Relaxed surfaces of Zn5Mg7O12 (P4/mmm)

Miller indices refer to the conventional cell with roughly a = 4.2 Å, c = 12.7 Å. A slab's termination, or an adsorbate's site, needn't be the most stable one. Unless it was free, the lattice is the bulk crystal's, which may come from another functional.

A (112) slab (21 Mg, 36 O and 15 Zn atoms), relaxed in r2SCAN with the first 28 atoms held:
72
Lattice="5.9889 0 0 0 14.0352 0 0 0 22.4445" pbc="T T F"
Mg 1.497 5.101 9.868
Mg 4.492 5.101 9.868
O 1.497 12.119 9.868
O 4.492 12.119 9.868
Zn 0 2.538 10.314
Zn 2.994 2.55 10.32
O 0 9.56 10.317
O 2.994 9.594 10.333
O 1.497 7.017 10.772
O 4.492 7.017 10.772
Mg 1.497 14.033 10.771
Mg 4.492 14.033 10.771
O 0 4.462 11.222
O 2.994 4.462 11.222
Zn 0 11.48 11.222
Mg 2.994 11.48 11.222
O 1.497 1.907 11.672
O 4.492 1.907 11.672
Mg 1.497 8.926 11.673
Mg 4.492 8.926 11.673
Zn 0 6.386 12.13
Zn 2.994 6.375 12.125
O 0 13.399 12.128
O 2.994 13.365 12.112
Mg 1.497 3.823 12.576
Mg 4.492 3.823 12.576
O 1.497 10.841 12.576
O 4.492 10.841 12.576
Zn 4.407 11.953 6.838
O 5.197 13.659 7.034
Zn 0.178 3.915 7.524
Zn 2.845 3.869 7.531
Mg 1.539 6.471 7.484
O 3.061 10.947 7.543
O 5.9 10.984 7.68
Mg 4.491 1.02 8.087
O 1.509 8.226 8.143
O 4.526 3.027 8.159
O 4.473 8.298 8.246
Mg 1.455 1.308 8.262
O 2.94 5.537 8.524
O 0.078 5.592 8.516
Mg 1.524 10.26 8.57
Mg 0.034 12.661 8.641
Mg 4.464 10.219 8.877
O 1.457 3.131 9.046
O 2.989 0.787 9.325
Zn 5.959 7.793 9.296
O 0.016 0.664 9.412
Zn 3.012 7.818 9.352
O 0.016 8.26 13.032
Zn 3.012 1.106 13.093
Zn 5.959 1.131 13.148
O 2.989 8.137 13.119
O 1.457 5.794 13.399
Mg 4.464 12.741 13.568
Mg 0.034 10.298 13.803
O 0.078 3.332 13.928
O 2.94 3.387 13.921
Mg 1.524 12.699 13.875
O 4.473 0.626 14.198
Mg 1.455 7.616 14.183
O 1.509 0.698 14.301
O 4.526 5.898 14.285
Mg 4.491 7.904 14.358
O 5.9 11.976 14.765
Zn 0.178 5.009 14.92
Zn 2.845 5.056 14.914
O 3.061 12.012 14.901
Mg 1.539 2.454 14.961
O 5.197 9.301 15.411
Zn 4.407 11.007 15.606

A (112) slab (21 Mg, 36 O and 15 Zn atoms), relaxed in r2SCAN with the first 42 atoms held:
72
Lattice="5.9889 0 0 0 14.0352 0 0 0 22.4445" pbc="T T F"
Zn 4.407 11.953 5.588
O 5.197 13.659 5.784
Mg 1.539 6.471 6.234
Zn 0.178 3.915 6.274
Zn 2.845 3.869 6.281
O 3.061 10.947 6.293
O 5.9 10.984 6.43
Mg 4.491 1.02 6.837
O 4.526 3.027 6.909
O 1.509 8.226 6.893
Mg 1.455 1.308 7.012
O 4.473 8.298 6.996
O 2.94 5.537 7.274
O 0.078 5.592 7.266
Mg 1.524 10.26 7.32
Mg 0.034 12.661 7.391
Mg 4.464 10.219 7.627
O 1.457 3.131 7.796
Zn 5.959 7.793 8.046
O 2.989 0.787 8.075
Zn 3.012 7.818 8.102
O 0.016 0.664 8.162
Mg 1.497 5.101 8.618
Mg 4.492 5.101 8.618
O 1.497 12.119 8.618
O 4.492 12.119 8.618
Zn 0 2.538 9.064
Zn 2.994 2.55 9.07
O 0 9.56 9.067
O 2.994 9.594 9.083
O 1.497 7.017 9.522
O 4.492 7.017 9.522
Mg 1.497 14.033 9.521
Mg 4.492 14.033 9.521
O 0 4.462 9.972
O 2.994 4.462 9.972
Zn 0 11.48 9.972
Mg 2.994 11.48 9.972
O 1.497 1.907 10.422
O 4.492 1.907 10.422
Mg 1.497 8.926 10.423
Mg 4.492 8.926 10.423
Zn 3.001 6.393 10.696
Zn 5.97 6.35 10.653
O 5.966 13.39 10.742
O 3.032 13.32 10.824
Mg 1.492 3.726 11.207
O 1.514 10.703 11.238
O 4.523 10.76 11.355
O 5.932 7.97 11.721
Zn 2.714 0.893 11.795
O 2.896 7.98 11.918
Mg 4.514 2.886 12.12
Zn 5.752 0.338 12.32
Mg 3.932 12.386 12.365
Mg 0.148 10.705 12.501
O 2.849 3.716 12.806
O 0.176 3.624 12.879
O 4.193 1.139 13.025
Mg 4.488 8.032 13.117
Mg 1.262 8.062 13.193
O 1.374 0.688 13.414
Zn 2.91 5.412 13.624
O 5.683 12.269 13.593
Mg 1.58 2.535 13.67
Zn 5.939 5.298 13.7
O 4.454 6.337 14.001
O 5.628 9.409 13.973
Mg 1.44 12.909 14.043
O 1.413 6.395 14.108
O 2.944 11.781 14.055
Zn 4.504 10.882 14.464

A (112) slab with H added as an adsorbate (1 H, 21 Mg, 36 O and 15 Zn atoms), relaxed in r2SCAN with the first 42 atoms held:
73
Lattice="5.9889 0 0 0 14.0352 0 0 0 22.4445" pbc="T T F"
Zn 4.407 11.953 5.588
O 5.197 13.659 5.784
Mg 1.539 6.471 6.234
Zn 0.178 3.915 6.274
Zn 2.845 3.869 6.281
O 3.061 10.947 6.293
O 5.9 10.984 6.43
Mg 4.491 1.02 6.837
O 4.526 3.027 6.909
O 1.509 8.226 6.893
Mg 1.455 1.308 7.012
O 4.473 8.298 6.996
O 2.94 5.537 7.274
O 0.078 5.592 7.266
Mg 1.524 10.26 7.32
Mg 0.034 12.661 7.391
Mg 4.464 10.219 7.627
O 1.457 3.131 7.796
Zn 5.959 7.793 8.046
O 2.989 0.787 8.075
Zn 3.012 7.818 8.102
O 0.016 0.664 8.162
Mg 1.497 5.101 8.618
Mg 4.492 5.101 8.618
O 1.497 12.119 8.618
O 4.492 12.119 8.618
Zn 0 2.538 9.064
Zn 2.994 2.55 9.07
O 0 9.56 9.067
O 2.994 9.594 9.083
O 1.497 7.017 9.522
O 4.492 7.017 9.522
Mg 1.497 14.033 9.521
Mg 4.492 14.033 9.521
O 0 4.462 9.972
O 2.994 4.462 9.972
Zn 0 11.48 9.972
Mg 2.994 11.48 9.972
O 1.497 1.907 10.422
O 4.492 1.907 10.422
Mg 1.497 8.926 10.423
Mg 4.492 8.926 10.423
Zn 5.985 6.407 10.642
Zn 3.001 6.397 10.653
O 2.99 13.338 10.815
O 0.001 13.489 10.956
O 4.522 10.792 11.346
Mg 1.503 3.625 11.362
Mg 4.489 3.622 11.391
O 1.454 10.73 11.389
Zn 2.954 1.061 11.587
O 0.032 8 11.847
O 3.006 7.887 11.906
Zn 0.021 1.217 12.179
Mg 4.44 12.89 12.333
Mg 1.548 12.768 12.356
O 0.014 3.548 12.606
Mg 5.964 10.387 12.59
O 2.985 3.518 12.772
O 4.363 0.838 13.031
O 1.619 0.781 13.087
Mg 1.491 7.681 13.082
Mg 4.521 7.805 13.194
O 5.957 12.153 13.469
O 2.969 12.273 13.614
Zn 0.021 5.009 13.722
Zn 2.998 5.126 13.743
Mg 2.986 1.817 13.861
Zn 3.731 10.733 13.907
O 4.532 6.099 14.031
O 1.48 6.129 14.128
O 4.961 9.423 14.052
H 0.115 12.385 14.385

A (112) slab with H added as an adsorbate (1 H, 21 Mg, 36 O and 15 Zn atoms), relaxed in r2SCAN with the first 42 atoms held:
73
Lattice="5.9889 0 0 0 14.0352 0 0 0 22.4445" pbc="T T F"
Zn 4.407 11.953 5.588
O 5.197 13.659 5.784
Mg 1.539 6.471 6.234
Zn 0.178 3.915 6.274
Zn 2.845 3.869 6.281
O 3.061 10.947 6.293
O 5.9 10.984 6.43
Mg 4.491 1.02 6.837
O 4.526 3.027 6.909
O 1.509 8.226 6.893
Mg 1.455 1.308 7.012
O 4.473 8.298 6.996
O 2.94 5.537 7.274
O 0.078 5.592 7.266
Mg 1.524 10.26 7.32
Mg 0.034 12.661 7.391
Mg 4.464 10.219 7.627
O 1.457 3.131 7.796
Zn 5.959 7.793 8.046
O 2.989 0.787 8.075
Zn 3.012 7.818 8.102
O 0.016 0.664 8.162
Mg 1.497 5.101 8.618
Mg 4.492 5.101 8.618
O 1.497 12.119 8.618
O 4.492 12.119 8.618
Zn 0 2.538 9.064
Zn 2.994 2.55 9.07
O 0 9.56 9.067
O 2.994 9.594 9.083
O 1.497 7.017 9.522
O 4.492 7.017 9.522
Mg 1.497 14.033 9.521
Mg 4.492 14.033 9.521
O 0 4.462 9.972
O 2.994 4.462 9.972
Zn 0 11.48 9.972
Mg 2.994 11.48 9.972
O 1.497 1.907 10.422
O 4.492 1.907 10.422
Mg 1.497 8.926 10.423
Mg 4.492 8.926 10.423
Zn 5.984 6.419 10.649
Zn 2.985 6.469 10.703
O 2.999 13.312 10.865
O 0.013 13.502 10.973
Mg 1.486 3.634 11.344
O 4.543 10.773 11.302
Mg 4.467 3.643 11.369
O 1.559 10.761 11.38
Zn 2.949 1.046 11.585
O 5.913 8.036 11.751
O 2.826 7.96 11.999
Zn 5.985 1.242 12.251
Mg 4.512 12.822 12.274
Mg 0.053 10.399 12.458
Mg 1.461 12.821 12.48
O 5.98 3.505 12.605
O 2.963 3.555 12.763
H 2.851 11.05 12.879
O 1.622 0.753 13.131
O 4.322 0.78 13.061
Mg 4.428 7.92 13.161
Mg 1.192 7.907 13.274
O 3.068 11.737 13.548
O 5.917 12.078 13.5
Zn 2.879 5.237 13.647
Zn 5.943 5.031 13.656
Mg 2.98 1.875 13.835
O 4.466 6.147 13.863
O 5.543 9.261 14.048
O 1.367 6.19 14.101
Zn 4.666 10.981 14.388

A (112) slab (21 Mg, 36 O and 15 Zn atoms), relaxed in r2SCAN with the first 42 atoms held:
72
Lattice="5.9889 0 0 0 14.0352 0 0 0 22.4445" pbc="T T F"
Zn 4.407 11.953 5.588
O 5.197 13.659 5.784
Mg 1.539 6.471 6.234
Zn 0.178 3.915 6.274
Zn 2.845 3.869 6.281
O 3.061 10.947 6.293
O 5.9 10.984 6.43
Mg 4.491 1.02 6.837
O 4.526 3.027 6.909
O 1.509 8.226 6.893
Mg 1.455 1.308 7.012
O 4.473 8.298 6.996
O 2.94 5.537 7.274
O 0.078 5.592 7.266
Mg 1.524 10.26 7.32
Mg 0.034 12.661 7.391
Mg 4.464 10.219 7.627
O 1.457 3.131 7.796
Zn 5.959 7.793 8.046
O 2.989 0.787 8.075
Zn 3.012 7.818 8.102
O 0.016 0.664 8.162
Mg 1.497 5.101 8.618
Mg 4.492 5.101 8.618
O 1.497 12.119 8.618
O 4.492 12.119 8.618
Zn 0 2.538 9.064
Zn 2.994 2.55 9.07
O 0 9.56 9.067
O 2.994 9.594 9.083
O 1.497 7.017 9.522
O 4.492 7.017 9.522
Mg 1.497 14.033 9.521
Mg 4.492 14.033 9.521
O 0 4.462 9.972
O 2.994 4.462 9.972
Zn 0 11.48 9.972
Mg 2.994 11.48 9.972
O 1.497 1.907 10.422
O 4.492 1.907 10.422
Mg 1.497 8.926 10.423
Mg 4.492 8.926 10.423
Zn 5.984 6.378 10.675
Zn 2.986 6.475 10.714
O 3.044 13.347 10.753
O 5.926 13.504 10.846
O 1.495 10.721 11.175
O 4.589 10.824 11.298
Mg 1.481 3.645 11.389
Mg 4.487 3.63 11.403
Zn 2.888 0.965 11.623
O 5.911 7.98 11.728
O 2.862 8.02 11.936
Zn 0.022 1.002 12.109
Mg 4.398 12.778 12.326
Mg 0.178 10.646 12.495
O 5.984 3.765 12.623
O 2.978 3.689 12.766
O 4.321 0.866 13.012
Mg 4.451 8.036 13.155
O 1.596 0.913 13.277
Mg 1.201 8.045 13.256
O 5.906 12.203 13.59
Mg 1.606 13.013 13.624
Zn 5.91 5.254 13.699
Zn 2.875 5.367 13.669
Mg 3.06 2.04 13.808
O 3.16 12.009 13.888
O 4.418 6.324 14
O 5.632 9.382 13.965
O 1.386 6.356 14.118
Zn 4.586 10.992 14.4

A (112) slab (21 Mg, 36 O and 15 Zn atoms), relaxed in HSE06+D4 with the first 42 atoms held:
72
Lattice="5.9889 0 0 0 14.0352 0 0 0 22.4445" pbc="T T F"
Zn 4.407 11.953 5.588
O 5.197 13.659 5.784
Mg 1.539 6.471 6.234
Zn 0.178 3.915 6.274
Zn 2.845 3.869 6.281
O 3.061 10.947 6.293
O 5.9 10.984 6.43
Mg 4.491 1.02 6.837
O 4.526 3.027 6.909
O 1.509 8.226 6.893
Mg 1.455 1.308 7.012
O 4.473 8.298 6.996
O 2.94 5.537 7.274
O 0.078 5.592 7.266
Mg 1.524 10.26 7.32
Mg 0.034 12.661 7.391
Mg 4.464 10.219 7.627
O 1.457 3.131 7.796
Zn 5.959 7.793 8.046
O 2.989 0.787 8.075
Zn 3.012 7.818 8.102
O 0.016 0.664 8.162
Mg 1.497 5.101 8.618
Mg 4.492 5.101 8.618
O 1.497 12.119 8.618
O 4.492 12.119 8.618
Zn 0 2.538 9.064
Zn 2.994 2.55 9.07
O 0 9.56 9.067
O 2.994 9.594 9.083
O 1.497 7.017 9.522
O 4.492 7.017 9.522
Mg 1.497 14.033 9.521
Mg 4.492 14.033 9.521
O 0 4.462 9.972
O 2.994 4.462 9.972
Zn 0 11.48 9.972
Mg 2.994 11.48 9.972
O 1.497 1.907 10.422
O 4.492 1.907 10.422
Mg 1.497 8.926 10.423
Mg 4.492 8.926 10.423
Zn 5.984 6.386 10.655
Zn 2.987 6.489 10.693
O 3.043 13.345 10.74
O 5.924 13.512 10.837
O 1.49 10.717 11.175
O 4.577 10.82 11.294
Mg 1.475 3.636 11.38
Mg 4.481 3.62 11.403
Zn 2.895 0.96 11.607
O 5.904 7.981 11.716
O 2.851 8.015 11.93
Zn 0.01 0.999 12.1
Mg 4.402 12.765 12.301
Mg 0.161 10.628 12.475
O 5.981 3.777 12.599
O 2.967 3.685 12.754
O 4.314 0.884 13.005
Mg 4.443 8.04 13.13
O 1.593 0.902 13.244
Mg 1.189 8.038 13.231
Mg 1.613 12.997 13.547
O 5.914 12.196 13.557
Zn 5.906 5.249 13.697
Zn 2.87 5.36 13.666
Mg 3.038 2.033 13.784
O 4.412 6.32 13.942
O 5.62 9.377 13.945
O 3.167 12.019 13.851
O 1.38 6.353 14.086
Zn 4.594 11.012 14.387

A (112) slab with H added as an adsorbate (1 H, 21 Mg, 36 O and 15 Zn atoms), relaxed in HSE06+D4 with the first 42 atoms held:
73
Lattice="5.9889 0 0 0 14.0352 0 0 0 22.4445" pbc="T T F"
Zn 4.407 11.953 5.588
O 5.197 13.659 5.784
Mg 1.539 6.471 6.234
Zn 0.178 3.915 6.274
Zn 2.845 3.869 6.281
O 3.061 10.947 6.293
O 5.9 10.984 6.43
Mg 4.491 1.02 6.837
O 4.526 3.027 6.909
O 1.509 8.226 6.893
Mg 1.455 1.308 7.012
O 4.473 8.298 6.996
O 2.94 5.537 7.274
O 0.078 5.592 7.266
Mg 1.524 10.26 7.32
Mg 0.034 12.661 7.391
Mg 4.464 10.219 7.627
O 1.457 3.131 7.796
Zn 5.959 7.793 8.046
O 2.989 0.787 8.075
Zn 3.012 7.818 8.102
O 0.016 0.664 8.162
Mg 1.497 5.101 8.618
Mg 4.492 5.101 8.618
O 1.497 12.119 8.618
O 4.492 12.119 8.618
Zn 0 2.538 9.064
Zn 2.994 2.55 9.07
O 0 9.56 9.067
O 2.994 9.594 9.083
O 1.497 7.017 9.522
O 4.492 7.017 9.522
Mg 1.497 14.033 9.521
Mg 4.492 14.033 9.521
O 0 4.462 9.972
O 2.994 4.462 9.972
Zn 0 11.48 9.972
Mg 2.994 11.48 9.972
O 1.497 1.907 10.422
O 4.492 1.907 10.422
Mg 1.497 8.926 10.423
Mg 4.492 8.926 10.423
Zn 5.984 6.424 10.622
Zn 2.986 6.48 10.676
O 3 13.309 10.856
O 0.012 13.507 10.971
Mg 1.485 3.621 11.334
O 4.543 10.76 11.306
Mg 4.467 3.631 11.365
O 1.566 10.749 11.386
Zn 2.949 1.034 11.571
O 5.911 8.023 11.736
O 2.818 7.945 11.99
Zn 5.981 1.23 12.231
Mg 4.509 12.815 12.254
Mg 0.058 10.403 12.447
Mg 1.454 12.822 12.475
O 5.982 3.512 12.584
O 2.959 3.548 12.749
H 2.836 11.061 12.838
O 4.317 0.783 13.049
O 1.619 0.751 13.117
Mg 4.428 7.93 13.125
Mg 1.188 7.895 13.241
O 3.056 11.733 13.518
O 5.91 12.08 13.484
Zn 5.955 5.024 13.65
Zn 2.889 5.231 13.633
Mg 2.974 1.867 13.809
O 4.476 6.142 13.765
O 5.531 9.26 14.024
O 1.377 6.186 14.072
Zn 4.65 10.982 14.355

A (112) slab with H added as an adsorbate (1 H, 21 Mg, 36 O and 15 Zn atoms), relaxed in HSE06+D4 with the first 42 atoms held:
73
Lattice="5.9889 0 0 0 14.0352 0 0 0 22.4445" pbc="T T F"
Zn 4.407 11.953 5.588
O 5.197 13.659 5.784
Mg 1.539 6.471 6.234
Zn 0.178 3.915 6.274
Zn 2.845 3.869 6.281
O 3.061 10.947 6.293
O 5.9 10.984 6.43
Mg 4.491 1.02 6.837
O 4.526 3.027 6.909
O 1.509 8.226 6.893
Mg 1.455 1.308 7.012
O 4.473 8.298 6.996
O 2.94 5.537 7.274
O 0.078 5.592 7.266
Mg 1.524 10.26 7.32
Mg 0.034 12.661 7.391
Mg 4.464 10.219 7.627
O 1.457 3.131 7.796
Zn 5.959 7.793 8.046
O 2.989 0.787 8.075
Zn 3.012 7.818 8.102
O 0.016 0.664 8.162
Mg 1.497 5.101 8.618
Mg 4.492 5.101 8.618
O 1.497 12.119 8.618
O 4.492 12.119 8.618
Zn 0 2.538 9.064
Zn 2.994 2.55 9.07
O 0 9.56 9.067
O 2.994 9.594 9.083
O 1.497 7.017 9.522
O 4.492 7.017 9.522
Mg 1.497 14.033 9.521
Mg 4.492 14.033 9.521
O 0 4.462 9.972
O 2.994 4.462 9.972
Zn 0 11.48 9.972
Mg 2.994 11.48 9.972
O 1.497 1.907 10.422
O 4.492 1.907 10.422
Mg 1.497 8.926 10.423
Mg 4.492 8.926 10.423
Zn 3.001 6.405 10.624
Zn 5.984 6.402 10.612
O 2.991 13.339 10.808
O 0.002 13.492 10.954
Mg 1.505 3.616 11.355
Mg 4.491 3.611 11.389
O 1.464 10.699 11.409
O 4.513 10.767 11.361
Zn 2.954 1.058 11.571
O 0.032 7.947 11.836
O 3.002 7.856 11.91
Zn 0.023 1.216 12.156
Mg 1.548 12.787 12.348
Mg 4.439 12.922 12.336
O 0.018 3.576 12.583
Mg 5.97 10.407 12.589
O 2.985 3.526 12.758
O 4.365 0.861 13.018
O 1.619 0.801 13.072
Mg 1.484 7.667 13.062
Mg 4.526 7.793 13.171
O 5.957 12.172 13.448
O 2.968 12.29 13.577
Zn 0.024 5.006 13.735
Zn 2.998 5.124 13.746
Mg 2.985 1.824 13.836
Zn 3.686 10.706 13.751
O 4.532 6.093 14
O 4.943 9.422 14.001
O 1.482 6.127 14.116
H 0.089 12.398 14.366
